Relaxed crystal structures

Mg5ZnN4 (Pmmn), relaxed in r2SCAN+rVV10:
{"group": "Pmmn", "origin": 2, "cell": {"a": 6.691, "b": 7.039, "c": 5.127}, "sites": [["Mg", "2a", 0.25, 0.25, 0.2216], ["Mg", "8g", 0.0025, 0.0498, 0.7487], ["Zn", "2b", 0.25, 0.75, 0.7759], ["N", "4e", 0.25, 0.0013, 0.0022], ["N", "4f", 0.0006, 0.25, 0.4513]]}
